Relaxed structures: amorphous La50Zr50 oxynitride with 30% N

A learned potential made each cell by melting and quenching, and DFT then relaxed it at 0 K.

A cell of the glass, with its volume free (La20N18O43Zr20), relaxed in r2SCAN+rVV10:
101
Lattice="11.6763 0 0 0 11.6763 0 0 0 11.6763" pbc="T T T"
N 3.552 0.567 0.216
O 2.197 3.453 0.241
O 9.261 5.507 0.195
N 2.608 9.472 0.332
N 0.342 11.307 0.36
N 8.026 8.956 0.45
O 5.715 4.886 0.839
N 5.831 10.838 0.791
O 9.006 0.117 0.893
O 10.625 7.804 0.932
Zr 5.384 1.202 0.976
N 3.031 6.28 0.983
La 5.413 7.142 1.461
Zr 2.126 11.152 1.532
Zr 3.279 4.22 1.665
La 10.447 10.019 1.721
O 10.712 2.448 2.001
O 7.967 3.355 1.954
O 11.559 5.244 2.042
La 1.162 7.364 2.179
O 4.847 2.797 2.32
Zr 8.857 1.522 2.433
La 9.494 6.227 2.521
O 6.827 0.87 2.619
Zr 6.355 4.259 2.731
O 1.265 9.698 2.781
O 7.159 6.157 2.947
La 6.873 10.146 2.87
O 3.139 0.03 3.275
N 2.025 3.751 3.301
Zr 11.63 3.554 3.43
O 4.525 5.404 3.362
O 5.145 8.466 3.351
O 10.699 8.045 3.749
N 9.603 11.16 3.729
O 1.994 6.803 4.293
O 10.292 4.906 4.425
La 3.244 9.584 4.407
O 8.545 1.968 4.488
La 5.846 1.575 4.646
O 6.609 3.939 4.792
Zr 3.056 4.944 4.802
N 7.855 8.812 4.765
Zr 9.837 9.397 4.942
O 5.755 10.937 4.926
N 11.541 2.129 4.971
La 5.985 6.81 5.035
La 2.224 1.54 5.053
O 3.971 3.042 5.364
Zr 10.026 0.834 5.458
La 0.014 6.561 5.657
La 8.742 3.991 5.942
Zr 6.964 9.834 6.217
N 2.637 10.851 6.173
O 1.537 4.675 6.306
O 11.075 10.839 6.329
N 4.175 5.777 6.435
O 10.099 8.141 6.602
O 7.405 5.88 6.709
O 8.378 11.225 6.661
O 5.193 8.911 6.774
O 5.827 1.408 7.091
O 9.594 2.071 7.174
La 5.405 3.829 7.262
N 1.675 1.484 7.53
N 10.357 5.518 7.628
O 1.28 7.155 7.569
La 4.458 11.156 7.618
Zr 1.227 11.271 7.574
La 0.027 3.168 7.805
O 7.726 8.66 7.795
Zr 2.751 5.563 7.882
Zr 8.758 6.807 7.947
La 9.731 9.96 8.247
La 7.685 1.346 8.566
O 7.3 3.549 8.635
O 3.52 3.837 8.611
La 5.754 7.928 8.949
Zr 11.673 6.672 8.974
O 3.691 6.724 9.28
N 2.686 10.746 9.315
O 11.519 11.014 9.303
O 0.879 4.995 9.545
N 10.028 7.884 9.47
N 5.958 10.464 9.6
O 7.623 6.548 9.762
O 8.939 11.513 9.885
La 2.548 2.025 10.052
N 0.239 2.146 10.093
O 1.064 7.921 10.365
Zr 1.154 9.98 10.511
Zr 10.605 0.82 10.826
O 9.429 2.573 10.974
La 7.57 3.997 11.004
Zr 2.944 7.412 11.006
Zr 4.303 10.434 11.023
O 6.461 1.752 11.096
O 4.813 8.265 11.118
Zr 9.062 7.437 11.178
Zr 7.436 10.694 11.199
La 11.391 3.977 11.599

A cell of the glass, with its volume free (La20N18O43Zr20), relaxed in r2SCAN+rVV10:
101
Lattice="11.5802 0 0 0 11.5802 0 0 0 11.5802" pbc="T T T"
O 10.2 1.192 0.218
O 5.671 0.778 0.325
N 2.766 1.388 0.477
O 7.253 9.829 0.491
O 3.928 3.712 0.623
O 7.811 3.938 0.551
N 1.443 6.142 1.121
O 7.172 6.817 1.056
O 0.569 3.28 1.227
La 9.331 10.75 1.223
O 1.869 8.931 1.261
O 4.278 6.964 1.529
O 9.917 6.472 1.601
O 0.605 11.439 1.579
La 3.217 10.972 1.678
O 10.719 8.948 1.828
La 6.748 2.126 1.9
Zr 11.405 5.076 2.003
Zr 8.122 5.302 2.111
La 6.111 8.659 2.315
Zr 2.947 2.665 2.356
O 9.674 3.971 2.735
Zr 2.773 6.249 2.711
O 8.468 0.873 2.798
La 10.849 1.751 2.766
O 6.541 4.277 2.94
Zr 0.764 9.375 3.085
N 4.647 1.841 3.298
Zr 9.565 7.988 3.28
N 8.317 9.58 3.393
N 3.161 4.382 3.516
O 4.789 10.315 3.502
N 1.436 2.097 3.763
N 2.094 7.792 3.875
O 2.106 10.553 3.947
N 0.328 5.262 3.968
N 8.352 6.424 3.978
O 10.809 11.32 4.082
O 5.317 7.414 4.322
N 11.058 8.394 4.593
Zr 8.731 11.295 4.579
Zr 4.928 0.407 4.792
La 5.148 3.859 4.794
Zr 1.547 3.796 4.972
La 9.633 4.613 5.149
Zr 0.865 6.911 5.336
La 3.642 8.941 5.267
O 6.778 11.438 5.264
O 9.188 1.969 5.351
Zr 6.827 6.651 5.359
La 1.09 0.342 5.564
O 7.291 4.692 5.834
O 2.342 5.414 6.021
N 3.541 11.338 6.309
N 5.427 2.069 6.442
O 11.484 3.535 6.352
O 2.295 2.381 6.484
O 10.774 6.36 6.605
O 9.078 10.814 6.607
O 7.497 7.985 6.686
O 1.878 7.997 6.778
La 9.993 8.66 6.859
O 5.422 6.076 7.058
Zr 9.756 2.252 7.232
La 7.001 0.039 7.648
Zr 3.912 1.434 7.578
O 0.184 10.066 7.602
O 11.497 1.271 7.654
O 4.264 8.521 7.866
La 3.068 6.334 8
La 6.775 4.261 8.134
Zr 1.156 2.919 8.163
N 9.316 4.16 8.208
Zr 6.119 7.91 8.207
O 1.087 4.954 8.636
Zr 10.674 5.641 8.6
La 2.269 9.878 8.587
N 8.687 1.365 8.735
N 2.975 2.689 9.15
O 9.964 7.48 9.065
La 10.415 11.194 9.132
N 4.858 0.407 9.246
N 6.909 9.531 9.221
O 6.69 6.463 9.542
O 0.263 2.577 10.043
O 5.774 3.428 10.049
O 1.774 8.057 9.993
O 1 11.218 10.114
O 3.653 6.142 10.408
Zr 4.337 2.006 10.644
La 9.504 3.116 10.627
O 10.839 5.291 10.678
La 8.161 8.016 10.713
Zr 5.784 10.639 10.708
O 9.927 9.607 10.842
La 1.81 4.409 10.976
La 11.446 7.833 11.394
Zr 0.826 1.045 11.493
La 5.536 5.268 11.543
N 4.347 9.491 11.538
Zr 3.133 7.857 11.572

A cell of the glass, with its volume free (La20N18O41Zr19), relaxed in r2SCAN+rVV10:
98
Lattice="11.5799 0 0 0 11.5799 0 0 0 11.5799" pbc="T T T"
N 10.89 9.072 0.115
O 7.974 10.07 0.345
O 4.148 6.837 0.587
Zr 8.285 4.252 0.846
O 3.405 2.727 1.022
N 9.817 5.663 0.953
La 6.557 0.027 1.235
N 11.544 0.857 1.292
O 7.07 5.957 1.29
La 3.659 9.119 1.39
O 2.274 10.951 1.4
Zr 1.429 2.501 1.501
La 8.843 7.842 1.514
N 6.257 2.836 1.805
O 6.075 8.479 1.841
Zr 0.223 10.032 1.824
O 0.648 4.324 1.966
La 2.178 6.144 2.114
O 1.344 8.366 2.321
Zr 5.6 6.562 2.451
O 8.748 3.793 2.819
O 4.684 10.744 2.846
Zr 4.413 3.08 2.858
O 10.09 9.651 2.896
N 4.125 5.076 3.091
Zr 2.779 0.07 3.377
N 2.434 2.065 3.389
O 8.047 0.651 3.509
La 10.46 5.121 3.483
Zr 7.362 2.496 3.566
O 8.969 6.902 3.626
O 3.811 7.992 3.599
N 0.947 10.779 3.743
La 10.659 0.584 3.979
O 6.119 6.684 4.398
N 5.471 2.316 4.549
Zr 4.931 9.494 4.64
O 10.904 2.867 4.707
La 1.515 8.849 4.88
La 9.141 8.728 4.999
O 1.589 5.755 5.105
N 3.474 10.854 5.208
La 1.581 3.17 5.329
La 3.973 6.142 5.446
O 8.083 3.001 5.481
N 6.718 9.683 5.715
O 9.71 10.873 5.74
O 9.929 5.261 5.806
La 7.554 5.416 5.767
O 11.162 8.055 5.762
La 7.635 0.383 6.067
O 0.857 0.869 6.222
Zr 5.169 2.711 6.543
N 4.272 8.374 6.481
Zr 9.965 3.254 6.564
O 5.418 4.711 6.619
Zr 2.676 0.173 6.82
N 3.213 2.262 6.871
La 0.113 6.258 7.139
O 1.576 9.887 7.178
O 0.274 3.795 7.342
O 9.474 1.466 7.397
O 7.576 7.17 7.387
Zr 6.189 8.64 7.398
La 11.049 11.152 7.724
N 6.246 1.39 7.761
O 8.681 4.179 7.905
Zr 3.02 8.765 8.21
O 3.644 10.824 8.507
N 1.91 7.069 8.591
O 6.565 9.992 8.87
La 2.028 3.006 8.977
O 10.663 8.969 8.968
Zr 5.467 0.236 9.322
O 4.635 7.78 9.27
O 0.809 0.825 9.357
La 8.168 2.255 9.351
La 8.529 5.932 9.379
O 10.874 6.022 9.657
O 3.618 4.587 9.794
O 9.714 0.139 9.919
O 3.828 1.551 9.869
Zr 3.172 6.421 10.253
Zr 0.43 7.877 10.274
O 2.196 9.03 10.392
O 7.223 4.33 10.55
O 8.299 7.953 10.472
Zr 9.422 9.76 10.468
N 6.535 1.207 10.736
La 2.474 11.407 10.655
La 6.142 8.542 10.932
Zr 10.965 1.519 11.019
N 0.885 2.984 11.105
La 5.15 3.189 11.083
N 9.681 3.155 11.184
O 4.849 10.512 11.294
Zr 11.319 4.809 11.392
N 1.388 6.291 11.384

A cell of the glass, with its volume free (La20N18O43Zr20), relaxed in r2SCAN+rVV10:
101
Lattice="11.5759 0 0 0 11.5759 0 0 0 11.5759" pbc="T T T"
N 10.487 5.086 0.04
N 1.885 5.71 0.004
O 2.018 2.696 0.303
La 4.133 6.745 0.561
La 7.667 7.619 0.613
Zr 4.791 10.389 0.716
La 0.247 7.312 0.758
N 3.151 0.133 0.924
O 9.703 9.169 0.904
Zr 7.418 1.301 1.082
O 4.316 4.286 1.215
Zr 10.373 1.579 1.39
N 8.871 3.074 1.428
O 6.553 10.995 1.571
O 0.213 0.034 1.667
La 6.587 4.516 1.83
O 3.907 9.05 2.057
La 2.19 4.349 2.241
O 8.721 6.155 2.331
O 0.016 2.902 2.415
Zr 10.198 4.684 2.376
O 6.009 6.932 2.4
Zr 10.493 10.076 2.525
O 6.293 2.165 2.59
N 0.535 8.863 2.606
N 8.944 0.476 2.68
N 0.319 5.79 2.668
La 2.188 10.603 2.81
O 3.164 6.478 3.03
Zr 7.362 10.756 3.522
Zr 4.584 7.835 3.605
O 8.945 9.386 3.727
O 6.329 9.003 4.124
O 2.441 0.997 4.172
La 8.121 2.444 4.241
O 7.076 4.652 4.203
O 5.491 11.498 4.196
La 7.793 7.097 4.345
La 1.126 7.283 4.258
O 9.906 3.927 4.366
O 11.517 11.099 4.555
Zr 4.305 1.455 4.713
La 11.574 1.869 4.688
O 3.306 8.906 4.969
O 4.229 3.438 5.072
O 5.304 6.581 5.152
O 7.798 11.477 5.474
O 11.059 8.143 5.64
Zr 5.847 4.601 5.834
La 9.869 10.155 5.995
O 9.732 1.793 6.287
O 6.997 2.775 6.346
La 5.723 10.128 6.263
La 2.058 10.939 6.291
O 8.089 8.597 6.358
N 3.969 0.718 6.557
O 1.035 1.667 6.735
La 3.975 7.236 6.986
La 9.169 4.247 7.18
N 7.176 5.617 7.176
N 1.736 6.723 7.284
Zr 7.905 1.08 7.386
O 4.474 4.92 7.383
La 2.942 3.172 7.502
Zr 0 7.634 7.524
N 9.874 6.419 7.735
O 0.404 9.746 7.808
O 6.34 0.001 7.924
Zr 7.87 7.404 7.923
O 5.977 8.355 8.1
N 3.507 9.774 8.079
O 9.376 11.287 8.128
La 11.114 1.473 8.5
Zr 4.366 0.493 8.726
O 8.562 2.269 8.85
N 1.692 4.269 9.147
N 4.541 2.473 9.218
O 10.605 3.829 9.193
La 5.914 4.666 9.4
Zr 1.766 9.931 9.414
N 2.154 0.418 9.471
Zr 2.091 6.184 9.502
O 4.116 6.7 9.522
Zr 4.761 8.99 9.617
O 8.278 4.834 9.705
O 0.227 7.301 9.698
Zr 9.915 6.137 9.82
N 8.664 7.817 9.939
La 9.525 10.221 10.325
N 5.083 10.953 10.35
Zr 9.05 3.206 10.69
O 2.871 8.788 10.704
O 0.218 10.534 10.675
Zr 0.619 3.919 10.843
N 11.141 1.989 11.023
O 6.829 2.787 11.32
Zr 1.365 0.689 11.431
O 8.884 0.697 11.389
O 6.278 5.849 11.417
O 5.602 8.572 11.512
La 4.281 2.269 11.569

A cell of the glass, with its volume free (La19N19O42Zr21), relaxed in r2SCAN+rVV10:
101
Lattice="11.5856 0 0 0 11.5856 0 0 0 11.5856" pbc="T T T"
Zr 10.201 8.725 0.144
N 6.956 2.194 0.21
N 6.863 8.11 0.163
O 0.595 8.505 0.163
N 7.131 11.02 0.16
La 2.691 9.939 0.271
N 1.108 0.072 0.351
Zr 8.132 6.352 0.448
N 6.274 5.406 0.726
La 2.427 1.909 0.767
O 9.507 1.911 0.881
Zr 5.579 0.606 1.05
O 2.475 4.442 1.182
O 11.339 5.439 1.22
La 1.645 6.801 1.491
O 9.29 7.723 1.723
Zr 7.022 9.511 1.713
N 4.147 6.775 1.826
Zr 4.502 4.7 1.853
La 10.881 0.198 2.016
O 8.718 4.768 1.99
N 5.097 10.188 2.043
Zr 7.891 2.801 2.086
O 4.093 1.609 2.392
O 1.202 1.271 2.842
N 2.447 9.029 2.836
O 8.498 10.587 2.83
O 6.652 1.209 2.898
Zr 10.3 5.724 2.942
O 6.229 3.924 3.026
Zr 4.456 8.455 3.239
O 11.578 7.305 3.447
N 9.157 1.919 3.545
O 6.848 8.287 3.52
O 3.535 4.433 3.749
La 3.048 11.4 3.665
O 11.319 10.24 3.79
La 1.433 3.101 4.199
N 10.983 4.347 4.223
La 9.4 8.743 4.174
Zr 7.97 0.447 4.268
La 6.895 5.851 4.344
Zr 1.16 8.774 4.438
La 5.172 2.471 4.535
O 9.077 6.436 4.521
O 4.873 6.93 4.636
O 4.343 9.771 4.954
Zr 9.678 3.098 5.238
O 3.062 1.598 5.332
O 2.028 7.164 5.34
O 9.314 10.865 5.392
Zr 3.408 5.603 5.503
O 1.61 10.534 5.618
O 7.583 2.584 5.727
Zr 11.272 11.355 5.848
N 11.132 1.847 5.864
O 11.061 8.465 5.994
O 6.984 0.079 6.109
La 0.03 6.055 6.068
N 4.774 4.117 6.207
N 1.856 4.298 6.305
La 5.822 8.52 6.364
O 6.916 6.214 6.814
O 9.981 4.396 7.074
Zr 3.253 2.878 7.242
O 4.153 6.72 7.197
La 3.267 11.171 7.304
Zr 8.514 10.897 7.363
N 4.787 1.45 7.498
Zr 6.682 1.93 7.574
N 10.617 11.014 7.744
N 7.932 9.092 7.826
Zr 5.448 5.172 7.852
La 11.534 2.907 8.028
O 4.671 9.5 8.038
O 1.859 1.509 8.11
O 0.643 6.849 8.217
La 10.929 8.667 8.388
La 8.577 5.833 8.506
N 6.793 3.726 8.638
O 3.627 4.209 8.782
La 2.843 7.792 8.785
O 7.63 0.491 8.921
O 1.639 9.85 9.016
O 5.594 6.059 9.742
La 0.274 0.144 9.799
O 10.131 1.923 9.8
La 6.404 9.669 9.828
N 9.51 7.556 10.331
O 1.088 3.45 10.377
Zr 2.784 4.522 10.577
N 8.487 4.849 10.644
O 4.301 8.751 10.601
Zr 6.484 3.981 10.715
O 2.821 6.473 10.809
Zr 8.449 0.864 10.908
O 9.932 10.782 11.211
O 4.008 0.372 11.439
La 10.485 3.772 11.416
O 4.429 3.647 11.459
Zr 5.103 7.058 11.518

A cell of the glass, with its volume free (La20N18O43Zr20), relaxed in r2SCAN+rVV10:
101
Lattice="11.698 0 0 0 11.698 0 0 0 11.698" pbc="T T T"
O 4.717 8.532 0.034
N 9.094 3.437 0.102
N 1.17 7.89 0.137
N 6.33 1.806 0.161
La 5.209 10.801 0.194
Zr 8.389 1.501 0.27
N 6.896 5.099 0.342
La 8.76 9.746 0.547
La 11.385 3.996 0.717
N 11.618 11.328 0.707
La 2.184 1.402 1.023
N 9.898 6.428 0.999
N 3.428 6.058 1.061
N 4.101 3.171 1.42
La 5.794 6.846 1.371
Zr 8.556 5.031 1.634
N 8.932 0.533 2.007
N 7.036 8.944 2.035
Zr 5.651 2.107 2.056
O 1.377 3.468 2.141
O 4.836 0.309 2.255
La 3.1 8.138 2.306
Zr 2.965 4.623 2.528
La 11.499 7.612 2.525
Zr 10.735 11.217 2.569
O 1.253 9.56 2.849
N 9.877 9.41 2.896
O 9.941 4.104 3.024
O 7.541 6.023 3.135
O 6.934 2.994 3.348
Zr 8.242 7.996 3.43
O 1.815 6.248 3.519
O 4.802 6.571 3.635
La 6.294 10.762 3.792
O 4.098 9.45 3.898
La 8.876 1.905 4.245
O 10.873 0.252 4.535
N 3.559 4.063 4.481
O 10.185 6.995 4.481
La 5.983 4.696 4.699
Zr 10.436 4.857 4.841
La 2.156 10.413 4.89
O 7.996 0.015 5.018
N 7.408 8.912 4.952
O 1.629 0.908 5.454
Zr 2.344 5.424 5.495
La 5.138 8.077 5.548
O 4.894 0.101 5.596
La 9.51 10.192 5.585
N 10.565 2.99 5.753
O 0.329 5.587 5.833
La 3.516 2.136 6.108
O 0.457 8.926 6.073
Zr 11.639 1.313 6.521
O 7.924 2.761 6.498
O 9.255 5.39 6.463
O 6.363 6.187 6.5
O 3.352 6.778 6.489
Zr 11.034 7.369 6.587
O 3.527 9.723 6.714
O 5.399 3.394 6.779
O 2.554 4.134 7.166
Zr 5.178 10.946 7.412
O 10.47 11.632 7.424
N 9.308 8.168 7.475
Zr 9.457 3.548 7.575
Zr 7.956 6.672 7.663
O 6.193 9.097 7.83
O 6.971 0.163 7.905
Zr 6.582 2.178 7.939
O 4.461 1.044 8.158
O 1.548 1.153 8.216
La 4.589 5.362 8.17
La 2.107 8.625 8.164
O 11.082 2.589 8.329
O 0.335 7.076 8.294
La 8.367 10.142 8.819
O 8.998 5.314 9.023
O 8.283 2.647 9.063
La 1.536 3.434 9.251
O 6.593 6.708 9.262
O 4.339 10.344 9.342
N 3.631 7.331 9.391
Zr 2.926 0.209 9.526
O 5.96 3.627 9.455
O 1.199 10.515 9.588
Zr 5.377 8.384 9.704
La 11.103 0.577 9.832
O 3.443 4.649 10.117
La 10.735 7.021 10.336
Zr 7.746 4.318 10.378
O 10.013 9.157 10.394
O 8.922 0.102 10.629
N 3.239 1.925 10.586
O 6.96 9.618 10.568
O 0.777 5.24 10.718
Zr 2.508 6.444 11.019
O 0.481 2.246 11.132
Zr 4.626 3.261 11.081
Zr 1.179 9.97 11.579
N 2.875 11.076 11.668
